Relaxed crystal structures

GaVO2 (C2/m), relaxed in r2SCAN+U:
{"group": "C2/m", "cell": {"a": 5.069, "b": 2.898, "c": 6.461, "beta": 104.19}, "sites": [["Ga", "2a", 0, 0, 0], ["V", "2d", 0, 0.5, 0.5], ["O", "4i", 0.1063, 0, 0.326]]}
